Relaxed structures from a DFT study of W on Se's site beside a vacancy of Se in the same plane in free-standing monolayer 2H-WSe2

They can include metastable forms and reference structures, such as a clean host or a free molecule. Learned potentials proposed many of the starting structures, and made any amorphous part.

A slab (Se70W37, charge -2, net moment 2 μB), relaxed in HSE06:
107
Lattice="19.7233 0 0 -9.8616 17.0809 0 0 0 19" pbc="T T F"
Se 0.059 1.864 7.625
Se -1.67 4.829 7.639
Se 16.321 1.843 7.745
Se 0.004 7.699 7.839
Se 3.321 1.886 7.916
Se 1.66 4.642 7.908
Se 14.767 4.77 7.918
Se -3.3 7.592 7.942
Se -8.189 16.083 7.887
Se 8.247 16.122 7.902
Se 6.568 1.908 8.028
Se 9.847 1.906 8.035
Se 13.113 1.895 7.968
Se 4.903 4.749 8.04
Se 11.484 4.75 8.025
Se 3.288 7.556 8.006
Se 13.13 7.597 8.007
Se -4.933 10.435 7.998
Se 4.933 10.425 8.048
Se 11.496 10.428 8.032
Se -1.643 10.476 7.964
Se 1.662 10.462 8
Se -6.566 13.263 7.99
Se -3.272 13.285 7.998
Se 0.015 13.301 8.009
Se 3.301 13.29 8.027
Se 6.575 13.278 8.014
Se 9.857 13.264 7.997
Se -4.888 16.11 7.964
Se -1.628 16.139 8.016
Se 1.645 16.135 8.014
Se 4.938 16.126 7.979
Se 8.196 4.747 8.06
Se 6.562 7.577 8.064
Se 9.843 7.586 8.057
Se 8.208 10.425 8.051
W -1.592 2.893 9.203
W 0.086 0.119 9.443
W -0.061 5.694 9.396
W 16.494 0.067 9.542
W 1.547 2.608 9.504
W 14.821 2.862 9.548
W -3.195 5.606 9.532
W 13.17 0.014 9.645
W 3.197 5.653 9.644
W 13.167 5.693 9.645
W -4.922 8.525 9.64
W -1.635 8.546 9.575
W 1.626 8.526 9.614
W -8.216 14.244 9.623
W -4.925 14.228 9.646
W 8.234 14.265 9.63
W -6.569 17.064 9.572
W 9.87 0.003 9.685
W 4.881 2.832 9.666
W 8.203 2.841 9.705
W 11.514 2.847 9.674
W 6.54 5.679 9.719
W 9.856 5.687 9.712
W 4.9 8.519 9.704
W 8.205 8.536 9.722
W 11.506 8.535 9.696
W -6.567 11.383 9.671
W -3.281 11.383 9.651
W -0.001 11.392 9.652
W 3.287 11.392 9.689
W 6.573 11.397 9.702
W 9.86 11.391 9.689
W -1.636 14.236 9.669
W 1.655 14.243 9.68
W 4.952 14.256 9.672
W -3.29 17.074 9.665
Se 16.677 2.099 11.115
W -1.225 4.308 11.119
Se 1.393 4.495 11.242
Se 14.915 4.725 11.238
Se -3.22 7.482 11.224
Se -0.056 7.483 11.19
Se -8.264 16.232 11.221
Se 8.328 16.302 11.185
Se 3.16 1.834 11.271
Se 6.525 1.885 11.337
Se 9.876 1.898 11.348
Se 13.233 1.924 11.28
Se 4.828 4.719 11.334
Se 11.549 4.741 11.337
Se 3.204 7.544 11.318
Se 13.186 7.573 11.325
Se -4.91 10.413 11.316
Se -1.641 10.4 11.289
Se 1.621 10.406 11.311
Se 11.516 10.446 11.345
Se -6.583 13.308 11.308
Se -3.29 13.278 11.316
Se 0.005 13.279 11.329
Se 3.307 13.306 11.339
Se 6.607 13.34 11.332
Se 9.867 13.335 11.308
Se -4.965 16.133 11.288
Se -1.647 16.131 11.334
Se 1.679 16.149 11.332
Se 5.026 16.217 11.271
Se 8.2 4.733 11.372
Se 6.542 7.58 11.375
Se 9.868 7.588 11.37
Se 4.917 10.435 11.355
Se 8.218 10.454 11.365

A slab (Se70W37, charge -2), relaxed in HSE06:
107
Lattice="19.7233 0 0 -9.8616 17.0809 0 0 0 19" pbc="T T F"
Se 16.227 1.796 7.643
Se 0.088 1.853 7.635
Se -1.579 4.73 7.738
Se 0.024 7.755 7.786
Se 3.299 1.91 7.919
Se 13.079 1.886 7.946
Se 14.803 4.749 7.919
Se -8.204 16.085 7.892
Se 4.888 16.089 7.931
Se 8.245 16.126 7.902
Se 6.549 1.919 8.024
Se 9.827 1.909 8.018
Se 1.636 4.683 7.956
Se 11.499 4.749 8.019
Se 4.899 4.759 8.037
Se -3.249 7.537 7.969
Se 3.299 7.574 7.995
Se 9.863 7.581 8.049
Se 13.164 7.576 8.014
Se -4.922 10.41 7.994
Se 4.942 10.43 8.024
Se 8.223 10.421 8.037
Se 11.511 10.414 8.027
Se -1.648 10.484 7.954
Se 1.665 10.484 7.98
Se -6.568 13.253 7.986
Se -3.289 13.288 7.986
Se -0.005 13.307 7.983
Se 3.284 13.286 7.992
Se 6.579 13.273 7.988
Se 9.864 13.262 7.987
Se -4.912 16.12 7.96
Se -1.655 16.145 7.999
Se 1.611 16.13 7.981
Se 8.201 4.751 8.051
Se 6.575 7.579 8.052
W 18.028 2.62 9.183
W 0.098 0.135 9.464
W 16.404 0.054 9.503
W 1.546 2.621 9.532
W 14.808 2.814 9.524
W -3.157 5.526 9.546
W -0.013 5.877 9.452
W 3.276 0 9.575
W 3.215 5.685 9.647
W 13.195 5.664 9.646
W -4.885 8.502 9.642
W -1.581 8.562 9.573
W 1.633 8.56 9.604
W -3.286 11.387 9.642
W -0.004 11.408 9.632
W -8.217 14.236 9.621
W -4.937 14.232 9.639
W 4.934 14.239 9.638
W 8.229 14.256 9.611
W 3.278 17.071 9.61
W 6.554 0 9.656
W 9.848 0.002 9.664
W 4.865 2.84 9.667
W 8.194 2.846 9.696
W 11.498 2.839 9.66
W 6.549 5.684 9.711
W 9.866 5.684 9.705
W 4.914 8.532 9.688
W 8.22 8.533 9.71
W 11.526 8.521 9.692
W -6.555 11.369 9.667
W 3.292 11.403 9.663
W 6.579 11.398 9.68
W 9.871 11.388 9.679
W -1.65 14.241 9.651
W 1.638 14.242 9.65
W -1.07 4.171 10.898
Se 16.573 1.973 11.135
Se 1.425 4.554 11.24
Se 14.93 4.663 11.241
Se -3.167 7.45 11.211
Se -8.269 16.225 11.23
Se 4.98 16.183 11.246
Se 8.277 16.297 11.152
Se 3.149 1.84 11.291
Se 6.515 1.89 11.33
Se 9.862 1.892 11.335
Se 13.208 1.894 11.256
Se 4.84 4.733 11.333
Se 11.556 4.727 11.33
Se -0.011 7.6 11.259
Se 3.221 7.583 11.312
Se 13.215 7.552 11.319
Se -4.896 10.398 11.312
Se -1.638 10.422 11.278
Se 1.631 10.441 11.293
Se 4.924 10.449 11.335
Se 11.526 10.436 11.338
Se 8.224 10.454 11.348
Se -6.582 13.297 11.303
Se -3.297 13.284 11.304
Se -0.004 13.29 11.309
Se 3.294 13.308 11.313
Se 6.598 13.339 11.306
Se 9.859 13.331 11.299
Se -4.978 16.138 11.283
Se -1.662 16.133 11.318
Se 1.656 16.142 11.306
Se 8.206 4.735 11.365
Se 6.553 7.589 11.362
Se 9.881 7.584 11.362

A slab (Se70W37, charge +2), relaxed in rev-vdW-DF2:
107
Lattice="19.8263 0 0 -9.9132 17.1701 0 0 0 19" pbc="T T F"
Se 0.077 1.841 7.576
Se -1.661 4.779 7.612
Se 16.452 1.883 7.79
Se 1.695 4.708 7.841
Se 3.33 1.918 7.898
Se -3.313 7.663 7.903
Se -0.005 7.698 7.851
Se -1.644 10.546 7.942
Se -8.257 16.172 7.864
Se 8.277 16.177 7.872
Se 6.615 1.929 8.017
Se 9.915 1.927 8.047
Se 13.202 1.913 8.007
Se 4.934 4.787 8.038
Se 11.562 4.774 8.046
Se 14.874 4.764 7.967
Se 3.305 7.588 8.013
Se 13.201 7.617 8.001
Se -4.965 10.5 7.972
Se 1.672 10.498 7.988
Se 4.957 10.465 8.038
Se 8.247 10.463 8.034
Se 11.553 10.47 8.008
Se -6.606 13.337 7.962
Se 6.605 13.329 8.003
Se 9.903 13.317 7.97
Se -3.293 13.372 7.974
Se 0.022 13.378 7.998
Se 3.319 13.352 8.018
Se -4.929 16.214 7.952
Se -1.633 16.237 8.009
Se 1.666 16.228 8.019
Se 4.971 16.209 7.99
Se 8.248 4.776 8.066
Se 6.596 7.612 8.059
Se 9.896 7.615 8.052
W -1.523 2.83 9.247
W 0.01 0.102 9.439
W 1.497 2.76 9.448
W -0.067 5.654 9.398
W 3.268 0.007 9.57
W 16.617 0.075 9.567
W 14.944 2.857 9.616
W -3.142 5.677 9.553
W -4.948 8.574 9.638
W -1.665 8.594 9.571
W 1.623 8.553 9.636
W -3.302 11.453 9.646
W -4.965 14.313 9.645
W 8.28 14.328 9.64
W 11.555 14.314 9.62
W 6.598 0.006 9.674
W 9.927 0.007 9.709
W 13.253 0.014 9.685
W 4.909 2.856 9.672
W 8.249 2.862 9.731
W 11.59 2.869 9.722
W 3.19 5.663 9.672
W 6.577 5.714 9.745
W 9.915 5.719 9.743
W 13.262 5.719 9.69
W 4.929 8.556 9.726
W 8.249 8.573 9.738
W 11.57 8.575 9.707
W 0.006 11.448 9.657
W 3.303 11.439 9.701
W 6.609 11.441 9.713
W 9.91 11.44 9.69
W 13.215 11.446 9.666
W -1.648 14.316 9.675
W 1.671 14.317 9.696
W 4.982 14.316 9.688
W -1.484 4.437 11.123
Se 3.13 1.898 11.235
Se 16.801 2.053 11.232
Se -0.077 7.508 11.216
Se -8.335 16.31 11.218
Se 8.367 16.347 11.23
Se 1.286 4.513 11.292
Se 15.023 4.749 11.311
Se -3.247 7.585 11.261
Se -4.941 10.484 11.331
Se -1.653 10.468 11.307
Se 1.626 10.452 11.345
Se -6.625 13.38 11.326
Se -3.318 13.358 11.337
Se 9.923 13.385 11.334
Se -5.019 16.235 11.308
Se 5.07 16.282 11.314
Se 6.552 1.898 11.375
Se 9.926 1.908 11.402
Se 13.308 1.922 11.355
Se 4.851 4.739 11.376
Se 8.245 4.761 11.423
Se 11.616 4.775 11.402
Se 3.216 7.573 11.358
Se 6.579 7.622 11.424
Se 9.924 7.634 11.414
Se 13.262 7.63 11.365
Se 4.943 10.485 11.394
Se 8.265 10.503 11.399
Se 11.577 10.502 11.371
Se 0.002 13.349 11.357
Se 3.324 13.363 11.376
Se 6.645 13.39 11.363
Se -1.666 16.217 11.366
Se 1.689 16.226 11.379

A slab (Se70W37, charge +1, net moment 1 μB), relaxed in rev-vdW-DF2:
107
Lattice="19.8263 0 0 -9.9132 17.1701 0 0 0 19" pbc="T T F"
Se 0.059 1.843 7.596
Se -1.67 4.805 7.596
Se 16.439 1.868 7.754
Se -0.005 7.725 7.827
Se 3.318 1.912 7.899
Se 1.674 4.69 7.856
Se 14.872 4.78 7.934
Se -3.311 7.642 7.92
Se -1.652 10.546 7.933
Se -8.248 16.164 7.86
Se -4.932 16.21 7.948
Se 8.278 16.183 7.867
Se 6.601 1.929 8.009
Se 9.905 1.927 8.026
Se 13.197 1.914 7.974
Se 4.925 4.783 8.026
Se 8.242 4.776 8.049
Se 11.558 4.778 8.024
Se 3.304 7.592 7.989
Se 6.596 7.613 8.045
Se 9.898 7.619 8.04
Se 13.205 7.624 7.993
Se -4.962 10.492 7.972
Se 1.671 10.511 7.974
Se 4.958 10.471 8.022
Se 8.25 10.467 8.025
Se 11.556 10.471 8.005
Se -6.605 13.332 7.963
Se 6.608 13.333 7.989
Se 9.906 13.32 7.966
Se -3.297 13.369 7.971
Se 0.015 13.38 7.984
Se 3.318 13.358 8.001
Se -1.641 16.236 7.997
Se 1.659 16.228 7.997
Se 4.971 16.209 7.967
W -1.56 2.876 9.224
W 0.041 0.09 9.438
W -0.079 5.699 9.387
W 16.608 0.069 9.548
W 1.498 2.713 9.471
W -3.147 5.641 9.547
W 3.272 0.001 9.572
W 14.933 2.872 9.577
W -4.943 8.57 9.639
W -1.652 8.601 9.566
W 1.628 8.562 9.614
W -3.302 11.451 9.643
W 0.001 11.454 9.644
W -4.965 14.311 9.642
W 8.277 14.329 9.628
W 11.559 14.313 9.618
W 6.595 0.005 9.666
W 9.923 0.008 9.69
W 13.249 0.015 9.657
W 4.896 2.855 9.666
W 8.243 2.863 9.714
W 11.585 2.868 9.694
W 3.189 5.676 9.653
W 6.573 5.713 9.728
W 9.912 5.718 9.725
W 13.259 5.719 9.668
W 4.926 8.56 9.706
W 8.248 8.574 9.724
W 11.571 8.574 9.699
W -6.607 11.441 9.665
W 3.304 11.447 9.683
W 6.609 11.445 9.698
W 9.911 11.441 9.683
W -1.65 14.317 9.665
W 1.667 14.32 9.677
W 4.981 14.321 9.669
W -1.363 4.394 11.129
Se 16.784 2.068 11.188
Se -0.065 7.529 11.204
Se -8.327 16.304 11.229
Se 8.366 16.354 11.215
Se 3.135 1.883 11.254
Se 13.309 1.927 11.319
Se 1.305 4.529 11.274
Se 15.015 4.743 11.285
Se -3.231 7.559 11.251
Se 3.216 7.583 11.341
Se -4.937 10.477 11.331
Se -1.65 10.471 11.302
Se 1.628 10.46 11.325
Se -6.624 13.376 11.324
Se -3.314 13.358 11.331
Se 0.003 13.353 11.343
Se 6.641 13.395 11.349
Se 9.918 13.389 11.326
Se -5.012 16.232 11.305
Se 5.062 16.288 11.292
Se 6.549 1.901 11.362
Se 9.926 1.91 11.379
Se 4.844 4.746 11.361
Se 8.242 4.761 11.404
Se 11.615 4.77 11.376
Se 6.575 7.622 11.404
Se 9.921 7.63 11.399
Se 13.262 7.619 11.355
Se 4.941 10.488 11.375
Se 8.262 10.503 11.385
Se 11.576 10.499 11.365
Se 3.323 13.37 11.357
Se -1.663 16.22 11.353
Se 1.689 16.231 11.356

A slab (Se70W37), relaxed in rev-vdW-DF2:
107
Lattice="19.8263 0 0 -9.9132 17.1701 0 0 0 19" pbc="T T F"
Se 0.047 1.843 7.608
Se -1.679 4.838 7.592
Se 16.418 1.849 7.732
Se 0 7.748 7.827
Se 3.316 1.904 7.912
Se 1.643 4.665 7.912
Se 14.863 4.791 7.918
Se -3.307 7.631 7.949
Se -1.654 10.547 7.945
Se -8.235 16.155 7.872
Se 8.289 16.187 7.883
Se 6.593 1.926 8.02
Se 9.898 1.924 8.026
Se 13.19 1.91 7.964
Se 4.915 4.777 8.037
Se 11.551 4.78 8.023
Se 3.301 7.593 7.993
Se 9.897 7.622 8.048
Se 13.207 7.632 8.002
Se -4.958 10.486 7.989
Se 1.672 10.521 7.985
Se 4.96 10.474 8.031
Se 8.252 10.469 8.037
Se 11.559 10.473 8.021
Se -6.601 13.326 7.978
Se 6.611 13.335 7.996
Se 9.908 13.32 7.982
Se -3.295 13.363 7.985
Se 0.015 13.38 7.992
Se 3.32 13.36 8.007
Se -4.926 16.202 7.957
Se -1.642 16.233 8.003
Se 1.656 16.225 7.999
Se 4.974 16.207 7.967
Se 8.235 4.775 8.053
Se 6.593 7.613 8.054
W -1.59 2.905 9.194
W -0.109 5.742 9.406
W 0.082 0.095 9.451
W 16.607 0.066 9.544
W 1.508 2.62 9.515
W 14.919 2.883 9.559
W -3.159 5.613 9.552
W -1.634 8.609 9.581
W 1.632 8.569 9.62
W -8.262 14.31 9.632
W 8.275 14.327 9.637
W -6.625 17.161 9.586
W 6.598 0 9.675
W 9.922 0.008 9.692
W 13.248 0.015 9.651
W 4.888 2.848 9.679
W 8.24 2.862 9.718
W 11.58 2.865 9.687
W 3.19 5.685 9.658
W 6.568 5.709 9.734
W 9.907 5.717 9.727
W 13.255 5.72 9.664
W -4.941 8.567 9.656
W 4.921 8.561 9.713
W 8.247 8.575 9.733
W 11.571 8.573 9.709
W -6.601 11.438 9.681
W -3.3 11.449 9.658
W 6.609 11.449 9.708
W 9.913 11.442 9.697
W -0.001 11.459 9.654
W 3.307 11.453 9.691
W -4.96 14.306 9.655
W -1.647 14.317 9.674
W 1.667 14.321 9.683
W 4.983 14.323 9.675
W -1.272 4.322 11.118
Se 16.77 2.088 11.161
Se -0.055 7.55 11.221
Se 8.377 16.366 11.214
Se 3.151 1.854 11.298
Se 13.31 1.931 11.307
Se 1.323 4.514 11.267
Se 15.003 4.738 11.279
Se -3.219 7.535 11.254
Se -4.932 10.471 11.347
Se -1.647 10.473 11.318
Se 1.631 10.467 11.332
Se -6.62 13.373 11.338
Se -3.309 13.356 11.342
Se 9.917 13.392 11.338
Se -5.001 16.223 11.318
Se -8.311 16.302 11.253
Se 5.064 16.295 11.29
Se 6.55 1.9 11.368
Se 9.927 1.911 11.378
Se 4.838 4.746 11.367
Se 8.239 4.759 11.407
Se 11.612 4.766 11.372
Se 3.215 7.587 11.351
Se 6.572 7.62 11.408
Se 9.919 7.626 11.405
Se 13.262 7.611 11.362
Se 4.941 10.489 11.382
Se 8.261 10.503 11.394
Se 11.577 10.496 11.377
Se 0.006 13.357 11.352
Se 3.326 13.376 11.363
Se 6.64 13.399 11.359
Se -1.658 16.221 11.36
Se 1.692 16.236 11.356

A slab (Se70W37, charge -1, net moment 1 μB), relaxed in rev-vdW-DF2:
107
Lattice="19.8263 0 0 -9.9132 17.1701 0 0 0 19" pbc="T T F"
Se 0.052 1.845 7.593
Se -1.68 4.837 7.613
Se 16.432 1.867 7.759
Se -0.003 7.733 7.839
Se 3.329 1.898 7.9
Se 1.657 4.67 7.897
Se 14.858 4.8 7.917
Se -3.316 7.628 7.944
Se -8.229 16.154 7.866
Se -4.913 16.196 7.949
Se 8.289 16.202 7.899
Se 6.603 1.921 8.015
Se 9.905 1.92 8.028
Se 13.201 1.916 7.978
Se 4.923 4.776 8.029
Se 11.546 4.776 8.017
Se 3.299 7.596 7.997
Se 9.892 7.626 8.047
Se 13.199 7.638 7.998
Se -4.956 10.488 7.987
Se -1.652 10.535 7.955
Se 1.67 10.514 7.997
Se 4.956 10.478 8.041
Se 8.247 10.477 8.042
Se 11.555 10.481 8.019
Se -6.598 13.327 7.977
Se 6.609 13.344 8.008
Se 9.906 13.329 7.986
Se -3.287 13.357 7.986
Se 0.02 13.374 8.002
Se 3.322 13.362 8.022
Se -1.631 16.227 8.006
Se 1.664 16.225 8.011
Se 4.976 16.217 7.982
Se 8.237 4.774 8.051
Se 6.59 7.617 8.056
W -1.553 2.918 9.215
W 0.104 0.109 9.449
W -0.098 5.712 9.406
W 1.52 2.624 9.497
W 16.603 0.077 9.561
W 14.922 2.903 9.573
W -3.185 5.627 9.563
W -1.644 8.595 9.588
W 1.628 8.561 9.629
W -8.258 14.315 9.63
W 8.277 14.336 9.644
W -6.612 17.15 9.574
W 9.927 0.006 9.697
W 13.249 0.018 9.665
W 4.9 2.846 9.669
W 8.245 2.858 9.715
W 11.578 2.869 9.691
W 3.201 5.68 9.654
W 6.569 5.708 9.73
W 9.906 5.718 9.723
W 13.237 5.727 9.661
W -4.95 8.571 9.655
W 4.92 8.561 9.718
W 8.244 8.578 9.733
W 11.564 8.58 9.705
W -6.601 11.44 9.679
W -3.299 11.445 9.661
W 9.911 11.448 9.698
W -0.002 11.453 9.664
W 3.304 11.451 9.703
W 6.606 11.454 9.716
W -4.951 14.305 9.652
W -1.643 14.313 9.679
W 1.668 14.321 9.694
W 4.983 14.331 9.688
W -3.308 17.166 9.671
Se 16.78 2.109 11.166
W -1.29 4.331 11.163
Se 1.332 4.501 11.247
Se -0.065 7.521 11.222
Se 8.39 16.381 11.213
Se 3.16 1.849 11.279
Se 13.312 1.945 11.314
Se 14.991 4.768 11.284
Se -3.238 7.532 11.262
Se -4.936 10.471 11.347
Se -1.651 10.461 11.322
Se 1.628 10.457 11.341
Se -6.616 13.376 11.334
Se -3.308 13.352 11.344
Se 9.921 13.399 11.338
Se -4.994 16.222 11.313
Se -8.299 16.307 11.251
Se 5.065 16.302 11.306
Se 6.553 1.897 11.362
Se 9.927 1.911 11.38
Se 4.844 4.74 11.362
Se 8.24 4.759 11.402
Se 11.606 4.77 11.372
Se 3.215 7.577 11.353
Se 6.572 7.618 11.407
Se 9.917 7.629 11.401
Se 13.251 7.617 11.358
Se 4.941 10.487 11.389
Se 8.261 10.506 11.396
Se 11.576 10.501 11.375
Se 0.006 13.352 11.36
Se 3.326 13.376 11.374
Se 6.643 13.406 11.367
Se -1.656 16.219 11.362
Se 1.692 16.237 11.367

A slab (Se70W37, charge -2, net moment 2 μB), relaxed in rev-vdW-DF2:
107
Lattice="19.8263 0 0 -9.9132 17.1701 0 0 0 19" pbc="T T F"
Se 0.05 1.874 7.605
Se -1.671 4.838 7.617
Se 16.406 1.852 7.727
Se 0.007 7.747 7.81
Se 3.327 1.901 7.903
Se 1.663 4.671 7.9
Se 14.856 4.796 7.917
Se -3.311 7.621 7.942
Se -1.653 10.531 7.946
Se -8.233 16.17 7.872
Se 8.293 16.209 7.889
Se 6.599 1.92 8.012
Se 9.899 1.917 8.018
Se 13.184 1.907 7.953
Se 4.929 4.775 8.021
Se 8.241 4.772 8.044
Se 11.547 4.773 8.007
Se 3.305 7.599 7.983
Se 6.598 7.619 8.046
Se 9.899 7.627 8.042
Se 13.205 7.634 7.996
Se -4.955 10.489 7.982
Se 1.669 10.521 7.979
Se 4.958 10.482 8.027
Se 8.253 10.481 8.034
Se 11.56 10.483 8.017
Se -6.599 13.332 7.975
Se 6.609 13.348 7.994
Se 9.911 13.336 7.981
Se -3.291 13.356 7.982
Se 0.012 13.373 7.989
Se 3.315 13.361 8.006
Se -4.92 16.199 7.952
Se -1.64 16.225 7.999
Se 1.651 16.222 7.993
Se 4.959 16.209 7.957
W -1.602 2.896 9.215
W -0.067 5.745 9.404
W 0.095 0.129 9.453
W 16.57 0.067 9.541
W 1.539 2.62 9.513
W 13.237 0.011 9.646
W 14.904 2.873 9.558
W -3.178 5.612 9.562
W 3.215 5.688 9.644
W -4.946 8.575 9.65
W -1.631 8.595 9.581
W 1.632 8.575 9.612
W -8.255 14.323 9.628
W 8.274 14.34 9.631
W -6.611 17.16 9.58
W 9.92 0.003 9.687
W 4.902 2.848 9.67
W 8.245 2.856 9.708
W 11.575 2.863 9.679
W 6.574 5.709 9.721
W 9.911 5.716 9.716
W 13.234 5.719 9.654
W 4.925 8.566 9.703
W 8.25 8.582 9.724
W 11.571 8.58 9.701
W -6.598 11.443 9.677
W -3.298 11.444 9.655
W -0.003 11.453 9.652
W 3.302 11.453 9.688
W 6.607 11.458 9.703
W 9.914 11.452 9.692
W -4.952 14.305 9.651
W -1.645 14.312 9.671
W 1.661 14.319 9.68
W 4.975 14.331 9.671
W -3.309 17.165 9.669
Se 16.757 2.091 11.146
W -1.244 4.354 11.117
Se -0.048 7.534 11.224
Se 8.367 16.387 11.2
Se 3.172 1.852 11.297
Se 13.3 1.93 11.305
Se 1.394 4.528 11.251
Se 14.995 4.745 11.269
Se -3.229 7.523 11.25
Se 3.222 7.588 11.338
Se -4.933 10.471 11.344
Se -1.647 10.459 11.314
Se 1.629 10.463 11.331
Se 0.004 13.35 11.35
Se -6.617 13.377 11.333
Se -3.307 13.35 11.339
Se 9.918 13.406 11.329
Se -4.995 16.222 11.313
Se -8.308 16.316 11.252
Se 5.047 16.298 11.293
Se 6.556 1.897 11.36
Se 9.926 1.908 11.37
Se 4.853 4.747 11.356
Se 8.243 4.759 11.393
Se 11.607 4.763 11.365
Se 6.576 7.622 11.395
Se 9.921 7.629 11.393
Se 13.259 7.611 11.352
Se 4.941 10.491 11.374
Se 8.261 10.511 11.386
Se 11.577 10.502 11.369
Se 3.322 13.375 11.358
Se 6.638 13.411 11.352
Se -1.657 16.216 11.356
Se 1.686 16.233 11.353
